Relaxed point defects in MgNa2Nb4O8 (P2/m)

Each is one defect in a periodic cell, named by the atoms that it adds and removes. Nearby atoms may have rearranged, and its site needn't be the most stable one. Unless it was free, the lattice is the bulk crystal's, which may come from another functional.

One interstitial Mg atom (Mg13Na24Nb48O96, charge +2), relaxed in r2SCAN:
181
Lattice="10.1348 -8.8322 -0.0108 -10.1348 -8.8322 0.0108 0.1281 -8.8322 -11.0545" pbc="T T T"
Mg 0.13 -23.566 -11.048
Mg 0.13 -14.707 -11.049
O -0.735 -19.136 -9.857
O -0.676 -22.068 -9.786
O -3.332 -20.537 -9.78
O -5.768 -19.137 -9.79
O 4.374 -19.136 -9.79
O -3.333 -17.737 -9.78
O -5.764 -16.188 -9.791
O -0.675 -16.205 -9.787
O 4.375 -16.192 -9.794
O 9.446 -16.191 -9.801
O 4.371 -13.253 -9.801
O -5.76 -13.248 -9.783
O -0.689 -13.249 -9.791
O -0.69 -10.304 -9.791
O 1.693 -23.549 -9.688
O 1.707 -20.602 -9.679
O -8.442 -17.663 -9.68
O 1.707 -17.67 -9.679
O 6.755 -17.662 -9.699
O -3.374 -14.727 -9.7
O 1.692 -14.724 -9.688
O 6.761 -14.713 -9.71
O -3.38 -11.778 -9.689
O 1.693 -11.777 -9.691
Nb -1.626 -14.719 -8.454
Nb 3.441 -14.719 -8.453
Nb 8.509 -14.722 -8.464
Nb -1.63 -11.776 -8.452
Nb -1.63 -8.832 -8.452
Nb 0.93 -22.086 -8.366
Nb -1.611 -20.622 -8.422
Nb 3.447 -20.609 -8.445
Nb -4.15 -19.137 -8.37
Nb 0.928 -19.136 -8.371
Nb 5.993 -19.136 -8.382
Nb -6.702 -17.664 -8.439
Nb -1.611 -17.651 -8.422
Nb 3.447 -17.663 -8.445
Nb -9.212 -16.193 -8.363
Nb -4.135 -16.198 -8.397
Nb 0.93 -16.187 -8.366
Nb 5.994 -16.187 -8.386
Nb -6.694 -14.722 -8.443
Nb -4.141 -13.253 -8.376
Nb 0.922 -13.247 -8.374
Nb 5.999 -13.242 -8.406
Nb 3.432 -11.777 -8.45
Nb 0.921 -10.304 -8.374
O -0.788 -22.087 -7.091
O 1.776 -20.604 -7.068
O -0.785 -19.137 -7.086
O 4.279 -19.137 -7.102
O -3.287 -17.665 -7.075
O 1.776 -17.669 -7.067
O -5.845 -16.198 -7.107
O -0.789 -16.185 -7.09
O 4.279 -16.186 -7.106
O -8.353 -14.723 -7.059
O -3.29 -14.736 -7.081
O 1.78 -14.717 -7.07
O 6.844 -14.705 -7.091
O -5.855 -13.255 -7.096
O -0.796 -13.25 -7.104
O 4.288 -13.243 -7.117
O -3.289 -11.781 -7.072
O 1.776 -11.777 -7.071
O 6.847 -11.776 -7.086
O -0.796 -10.304 -7.102
O 4.279 -10.304 -7.108
O -3.29 -8.827 -7.072
O 1.777 -8.832 -7.07
O -0.796 -7.358 -7.104
Na 0.068 -20.612 -5.516
Na -2.469 -19.137 -5.516
Na 2.598 -19.136 -5.53
Na -4.997 -17.665 -5.521
Na 0.064 -17.66 -5.516
Na 5.128 -17.661 -5.544
Na -2.472 -16.188 -5.517
Na 2.595 -16.191 -5.529
Na -5 -14.729 -5.531
Na 0.06 -14.711 -5.518
Na 5.13 -14.713 -5.54
Na -2.467 -13.254 -5.533
Na 7.667 -13.254 -5.529
Na -7.535 -13.25 -5.52
Na 2.595 -13.245 -5.53
Na -5.003 -11.781 -5.534
Na 0.058 -11.776 -5.529
Na 5.137 -11.78 -5.531
Na -2.47 -10.304 -5.533
Na 2.599 -10.304 -5.53
Na 0.059 -8.829 -5.529
Na -2.471 -7.355 -5.532
Na 2.601 -7.363 -5.531
Na 0.065 -5.895 -5.52
O 0.917 -19.136 -3.959
O -1.65 -17.659 -3.977
O 3.419 -17.669 -3.992
O 0.915 -16.186 -3.953
O -6.719 -14.724 -3.979
O -1.649 -14.705 -3.968
O 3.414 -14.718 -3.99
O -4.15 -13.255 -3.959
O 5.991 -13.251 -3.957
O -6.715 -11.772 -3.982
O -1.651 -11.776 -3.975
O 3.419 -11.777 -3.99
O 8.486 -11.782 -3.989
O -4.154 -10.304 -3.964
O 0.917 -10.304 -3.952
O 5.991 -10.305 -3.958
O -1.652 -8.833 -3.975
O 3.42 -8.832 -3.99
O -4.151 -7.354 -3.959
O -1.648 -5.904 -3.969
O 0.917 -4.423 -3.954
O -4.144 -16.191 -3.945
O 0.906 -13.243 -3.942
O 0.907 -7.366 -3.943
Nb -0.799 -16.187 -2.673
Nb -5.869 -13.253 -2.684
Nb -0.804 -13.243 -2.653
Nb 4.273 -13.248 -2.686
Nb -5.867 -10.305 -2.678
Nb -0.789 -10.304 -2.68
Nb 4.275 -10.305 -2.686
Nb 9.338 -10.305 -2.689
Nb -5.87 -7.356 -2.683
Nb -0.803 -7.366 -2.654
Nb 4.273 -7.362 -2.686
Nb -0.798 -4.422 -2.674
Nb 1.749 -17.664 -2.615
Nb -3.314 -14.722 -2.596
Nb 1.754 -14.719 -2.606
Nb -8.386 -11.777 -2.605
Nb -3.328 -11.79 -2.627
Nb 1.764 -11.777 -2.61
Nb 6.826 -11.777 -2.609
Nb -3.328 -8.819 -2.627
Nb 1.764 -8.832 -2.611
Nb 6.826 -8.833 -2.608
Nb -3.314 -5.887 -2.597
Nb 1.755 -5.89 -2.607
O 3.503 -14.724 -1.372
O -6.646 -11.771 -1.371
O 3.503 -11.778 -1.369
O -6.646 -8.839 -1.371
O 3.503 -8.832 -1.369
O 8.575 -8.831 -1.371
O 3.503 -5.885 -1.372
O -1.559 -2.947 -1.361
O 0.82 -16.192 -1.266
O -1.566 -14.713 -1.349
O 0.825 -13.253 -1.259
O 5.885 -13.25 -1.27
O -4.264 -13.236 -1.263
O -1.607 -11.705 -1.27
O -9.314 -10.305 -1.259
O 0.829 -10.305 -1.26
O 5.886 -10.305 -1.269
O -1.606 -8.904 -1.27
O -4.264 -7.373 -1.263
O 0.825 -7.356 -1.259
O 5.885 -7.359 -1.27
O -1.565 -5.896 -1.35
O 0.821 -4.417 -1.266
O -4.204 -10.305 -1.192
Mg -5.204 -11.814 0.004
Mg 0.137 -11.814 0.001
Mg 5.067 -11.773 -0.005
Mg -2.533 -10.306 0.002
Mg -5.202 -8.794 0.004
Mg 0.136 -8.794 0.001
Mg 5.067 -8.836 -0.005
Mg -5.069 -5.874 -0.001
Mg 5.066 -5.902 -0.012
Mg 0.001 -2.941 -0.001
Mg 0.001 -0.003 0

One interstitial Na atom (Mg12Na25Nb48O96, charge +1), loosely relaxed in r2SCAN:
181
Lattice="10.1348 -8.8322 -0.0108 -10.1348 -8.8322 0.0108 0.1281 -8.8322 -11.0545" pbc="T T T"
Mg 0.129 -23.559 -11.053
Mg 0.129 -14.715 -11.053
O -0.683 -22.069 -9.787
O -5.767 -19.137 -9.783
O -0.663 -19.137 -9.791
O 4.372 -19.136 -9.792
O -5.767 -16.188 -9.783
O -0.683 -16.204 -9.788
O 4.373 -16.191 -9.793
O 9.443 -16.191 -9.802
O 4.368 -13.253 -9.793
O -5.761 -13.249 -9.783
O -0.693 -13.249 -9.792
O -0.691 -10.304 -9.793
O 1.688 -23.549 -9.69
O -3.385 -20.598 -9.703
O 1.704 -20.605 -9.678
O -8.444 -17.664 -9.681
O -3.385 -17.675 -9.703
O 1.703 -17.668 -9.678
O 6.753 -17.663 -9.701
O -3.381 -14.726 -9.689
O 1.687 -14.724 -9.69
O 6.753 -14.714 -9.699
O -3.382 -11.777 -9.69
O 1.691 -11.777 -9.692
Nb -1.629 -14.721 -8.451
Nb 3.435 -14.721 -8.451
Nb 8.505 -14.721 -8.461
Nb -1.632 -11.776 -8.453
Nb -1.633 -8.833 -8.453
Nb 0.926 -22.085 -8.366
Nb -1.621 -20.618 -8.421
Nb 3.444 -20.611 -8.445
Nb -4.155 -19.137 -8.354
Nb 0.931 -19.137 -8.356
Nb 5.988 -19.136 -8.383
Nb -6.705 -17.664 -8.434
Nb -1.621 -17.656 -8.421
Nb 3.444 -17.662 -8.445
Nb -9.216 -16.194 -8.364
Nb -4.146 -16.193 -8.371
Nb 0.925 -16.188 -8.366
Nb 5.988 -16.193 -8.382
Nb -6.699 -14.72 -8.44
Nb -4.146 -13.248 -8.372
Nb 0.919 -13.247 -8.376
Nb 5.988 -13.248 -8.381
Nb 3.43 -11.776 -8.444
Nb 0.918 -10.304 -8.376
O -0.792 -22.087 -7.088
O 1.78 -20.611 -7.061
O -0.789 -19.137 -7.078
O 4.277 -19.136 -7.1
O -3.293 -17.664 -7.057
O 1.779 -17.663 -7.061
O -5.86 -16.193 -7.093
O -0.792 -16.186 -7.088
O 4.275 -16.187 -7.101
O -8.359 -14.724 -7.057
O -3.291 -14.725 -7.07
O 1.774 -14.717 -7.068
O 6.842 -14.716 -7.08
O -5.858 -13.253 -7.091
O -0.797 -13.249 -7.104
O 4.274 -13.247 -7.103
O -3.29 -11.778 -7.071
O 1.771 -11.776 -7.07
O 6.842 -11.777 -7.068
O -0.796 -10.304 -7.104
O 4.269 -10.304 -7.095
O -3.291 -8.83 -7.07
O 1.772 -8.832 -7.07
O -0.797 -7.359 -7.103
Na 0.067 -20.613 -5.518
Na -2.469 -19.138 -5.513
Na 2.598 -19.137 -5.53
Na 0.064 -17.66 -5.518
Na 5.13 -17.66 -5.542
Na -2.471 -16.19 -5.518
Na 2.595 -16.186 -5.53
Na -5 -14.727 -5.525
Na 0.061 -14.714 -5.524
Na 5.131 -14.716 -5.534
Na -7.534 -13.255 -5.519
Na -2.468 -13.251 -5.532
Na 7.666 -13.253 -5.528
Na 2.596 -13.246 -5.53
Na -5.003 -11.78 -5.531
Na 0.062 -11.777 -5.534
Na 5.133 -11.778 -5.526
Na -2.469 -10.304 -5.536
Na 2.598 -10.304 -5.53
Na 0.063 -8.831 -5.534
Na 5.134 -8.832 -5.526
Na -2.47 -7.357 -5.531
Na 2.6 -7.363 -5.53
Na 0.065 -5.894 -5.526
O 0.919 -19.137 -3.96
O -1.649 -17.663 -3.979
O 3.416 -17.663 -3.999
O 0.919 -16.188 -3.958
O -6.713 -14.725 -3.981
O -1.647 -14.716 -3.979
O 3.42 -14.717 -3.992
O -4.147 -13.254 -3.962
O 0.921 -13.248 -3.957
O 5.993 -13.25 -3.957
O -6.718 -11.778 -3.989
O -1.646 -11.777 -3.992
O 3.424 -11.777 -3.991
O 8.487 -11.779 -3.99
O -4.15 -10.304 -3.97
O 0.927 -10.305 -3.965
O 5.992 -10.305 -3.956
O -1.646 -8.832 -3.992
O 3.425 -8.833 -3.99
O -4.147 -7.355 -3.961
O 0.922 -7.361 -3.957
O -1.646 -5.893 -3.98
O 0.921 -4.421 -3.958
O -4.142 -16.192 -3.945
Nb -0.793 -16.193 -2.677
Nb -5.864 -13.253 -2.684
Nb -0.793 -13.247 -2.679
Nb 4.277 -13.247 -2.685
Nb -5.87 -10.304 -2.693
Nb -0.784 -10.304 -2.695
Nb 4.278 -10.305 -2.684
Nb 9.343 -10.304 -2.689
Nb -5.865 -7.356 -2.683
Nb -0.793 -7.361 -2.679
Nb 4.277 -7.362 -2.684
Nb -0.792 -4.416 -2.678
Nb 1.752 -17.662 -2.615
Nb -3.31 -14.72 -2.599
Nb 1.76 -14.721 -2.609
Nb -8.383 -11.779 -2.604
Nb -3.318 -11.785 -2.628
Nb 1.766 -11.776 -2.616
Nb 6.828 -11.776 -2.607
Nb -3.318 -8.824 -2.628
Nb 1.766 -8.833 -2.615
Nb 6.828 -8.833 -2.607
Nb -3.309 -5.888 -2.6
Nb 1.761 -5.888 -2.609
O -1.558 -14.714 -1.36
O 3.508 -14.724 -1.37
O -6.642 -11.773 -1.371
O 3.505 -11.778 -1.368
O -6.642 -8.835 -1.371
O 3.505 -8.832 -1.368
O 8.578 -8.832 -1.37
O -1.557 -5.894 -1.361
O 3.509 -5.885 -1.37
O -1.557 -2.945 -1.36
O 0.822 -16.192 -1.267
O 0.828 -13.253 -1.266
O -4.256 -13.237 -1.262
O 5.888 -13.25 -1.269
O -1.554 -11.766 -1.347
O -9.311 -10.304 -1.258
O -4.276 -10.305 -1.258
O 0.828 -10.305 -1.266
O 5.887 -10.305 -1.267
O -1.554 -8.843 -1.346
O -4.256 -7.372 -1.262
O 0.828 -7.356 -1.266
O 5.888 -7.359 -1.268
O 0.823 -4.417 -1.267
Mg -5.168 -11.801 0.006
Mg 0.102 -11.802 0
Mg 5.065 -11.776 -0.005
Na -2.534 -10.308 0.003
Mg -10.132 -8.833 0.01
Mg -5.166 -8.807 0.005
Mg 0.098 -8.807 0
Mg 5.065 -8.833 -0.004
Mg -5.068 -5.882 0.003
Mg 5.067 -5.894 -0.007
Mg 0.003 -2.943 -0.001

One Na vacancy (Mg12Na23Nb48O96, charge -1), loosely relaxed in r2SCAN:
179
Lattice="10.1348 -8.8322 -0.0108 -10.1348 -8.8322 0.0108 0.1281 -8.8322 -11.0545" pbc="T T T"
Mg 0.125 -20.609 -11.051
Mg 0.125 -14.721 -11.052
Mg 0.126 -17.665 -11.048
O -0.696 -22.076 -9.796
O -5.759 -19.139 -9.79
O -0.697 -19.136 -9.785
O 4.369 -19.137 -9.799
O -5.759 -16.19 -9.79
O -0.697 -16.193 -9.785
O 4.369 -16.192 -9.798
O 9.439 -16.19 -9.821
O -0.696 -13.253 -9.797
O -5.763 -13.249 -9.786
O 4.372 -13.248 -9.795
O -0.696 -10.307 -9.81
O 1.687 -23.55 -9.7
O -3.385 -20.607 -9.683
O 1.682 -20.608 -9.692
O -8.447 -17.664 -9.702
O -3.382 -17.665 -9.684
O 1.681 -17.665 -9.689
O 6.747 -17.665 -9.707
O -3.385 -14.722 -9.685
O 1.682 -14.722 -9.692
O 6.746 -14.716 -9.704
O -3.388 -11.78 -9.695
O 1.686 -11.779 -9.699
Nb 3.432 -20.61 -8.452
Nb -6.704 -17.664 -8.453
Nb 3.432 -17.665 -8.452
Nb 3.432 -14.72 -8.45
Nb 8.499 -14.721 -8.472
Nb -1.635 -11.776 -8.462
Nb 3.43 -11.774 -8.452
Nb -1.63 -8.833 -8.464
Nb 0.915 -22.085 -8.375
Nb -1.636 -20.611 -8.443
Nb -4.155 -19.135 -8.365
Nb 0.917 -19.139 -8.37
Nb 5.986 -19.138 -8.384
Nb -1.635 -17.665 -8.44
Nb -9.221 -16.198 -8.376
Nb -4.155 -16.195 -8.365
Nb 0.916 -16.191 -8.37
Nb 5.986 -16.192 -8.383
Nb -6.705 -14.723 -8.442
Nb -1.636 -14.718 -8.444
Nb -4.15 -13.248 -8.367
Nb 0.915 -13.245 -8.375
Nb 5.985 -13.249 -8.376
Nb 0.914 -10.299 -8.387
O -0.806 -10.313 -7.159
O -0.807 -7.352 -7.159
O -0.795 -22.092 -7.098
O 1.774 -20.611 -7.067
O -0.797 -19.139 -7.088
O 4.27 -19.135 -7.102
O -3.298 -17.664 -7.056
O 1.773 -17.665 -7.065
O -5.877 -16.193 -7.091
O -0.799 -16.19 -7.088
O 4.27 -16.195 -7.101
O -8.367 -14.726 -7.064
O -3.299 -14.719 -7.057
O 1.771 -14.719 -7.066
O 6.846 -14.73 -7.077
O 4.268 -13.251 -7.097
O -5.867 -13.245 -7.088
O -0.796 -13.237 -7.098
O -3.29 -11.767 -7.067
O 1.768 -11.77 -7.076
O 6.837 -11.778 -7.067
O 4.258 -10.303 -7.102
O -3.292 -8.833 -7.075
O 1.782 -8.832 -7.125
Na 0.068 -20.632 -5.529
Na -2.473 -19.139 -5.522
Na 2.604 -19.141 -5.533
Na 0.064 -17.665 -5.527
Na -2.475 -16.188 -5.522
Na 2.601 -16.19 -5.533
Na -5.021 -14.727 -5.52
Na 0.061 -14.698 -5.526
Na 5.15 -14.73 -5.534
Na -7.544 -13.266 -5.518
Na 7.677 -13.266 -5.536
Na -2.463 -13.231 -5.525
Na 2.586 -13.231 -5.53
Na -4.986 -11.77 -5.523
Na 5.113 -11.767 -5.531
Na 0.065 -11.652 -5.529
Na -2.366 -10.246 -5.53
Na 2.494 -10.243 -5.524
Na -4.981 -8.835 -5.523
Na 5.109 -8.83 -5.531
Na -2.368 -7.422 -5.531
Na 2.495 -7.418 -5.525
Na 0.062 -6.016 -5.526
O 0.927 -19.14 -3.966
O -1.644 -17.664 -3.99
O 3.427 -17.665 -3.998
O -4.142 -16.194 -3.952
O 0.926 -16.19 -3.966
O -6.717 -14.73 -3.977
O -1.645 -14.718 -3.988
O 3.426 -14.719 -3.998
O -4.14 -13.252 -3.956
O 0.923 -13.237 -3.957
O 5.996 -13.246 -3.968
O -6.708 -11.779 -3.986
O -1.64 -11.771 -3.979
O 3.417 -11.767 -3.989
O 8.492 -11.778 -4
O -4.129 -10.304 -3.952
O 5.993 -10.302 -3.965
O 3.42 -8.832 -3.979
O -4.129 -7.362 -3.953
O -1.64 -5.895 -3.979
O 0.924 -4.428 -3.956
O 0.935 -10.312 -3.896
O -1.654 -8.833 -3.929
O 0.935 -7.352 -3.896
Nb -0.788 -16.191 -2.685
Nb -5.857 -13.249 -2.676
Nb -0.787 -13.244 -2.679
Nb 4.278 -13.248 -2.689
Nb -5.852 -10.303 -2.678
Nb -0.786 -10.299 -2.668
Nb 4.277 -10.305 -2.682
Nb 9.347 -10.306 -2.696
Nb -5.852 -7.362 -2.679
Nb -0.786 -7.366 -2.668
Nb 4.277 -7.359 -2.681
Nb -0.787 -4.42 -2.679
Nb 1.763 -17.664 -2.614
Nb -3.304 -14.719 -2.602
Nb 1.764 -14.718 -2.611
Nb -8.37 -11.779 -2.6
Nb -3.302 -11.774 -2.601
Nb 1.764 -11.776 -2.593
Nb 6.831 -11.777 -2.615
Nb -3.303 -8.833 -2.59
Nb 1.758 -8.832 -2.591
Nb 6.831 -8.832 -2.613
Nb -3.302 -5.891 -2.602
Nb 1.763 -5.888 -2.593
O -1.554 -14.722 -1.362
O 3.513 -14.722 -1.371
O -6.622 -11.775 -1.359
O -1.558 -11.779 -1.355
O 3.517 -11.781 -1.361
O -6.625 -8.832 -1.359
O 3.516 -8.833 -1.358
O 8.582 -8.833 -1.376
O -1.558 -5.886 -1.355
O 3.516 -5.885 -1.36
O -1.554 -2.943 -1.363
O 0.825 -16.193 -1.27
O 0.824 -13.253 -1.258
O -4.244 -13.249 -1.258
O 5.891 -13.249 -1.27
O -9.31 -10.304 -1.259
O -4.248 -10.307 -1.253
O 5.894 -10.305 -1.267
O -1.559 -8.833 -1.342
O -4.248 -7.358 -1.254
O 5.894 -7.36 -1.266
O 0.824 -4.411 -1.258
O 0.824 -10.307 -1.244
O 0.825 -7.358 -1.244
Mg 0.002 -17.665 -0.007
Mg 0.003 -14.721 -0.003
Mg -5.067 -11.778 0.006
Mg 5.068 -11.777 -0.006
Mg -5.067 -8.833 0.005
Mg 5.068 -8.833 -0.005
Mg -5.068 -5.886 0.005
Mg 5.067 -5.888 -0.005
Mg 0.003 -2.944 -0.003
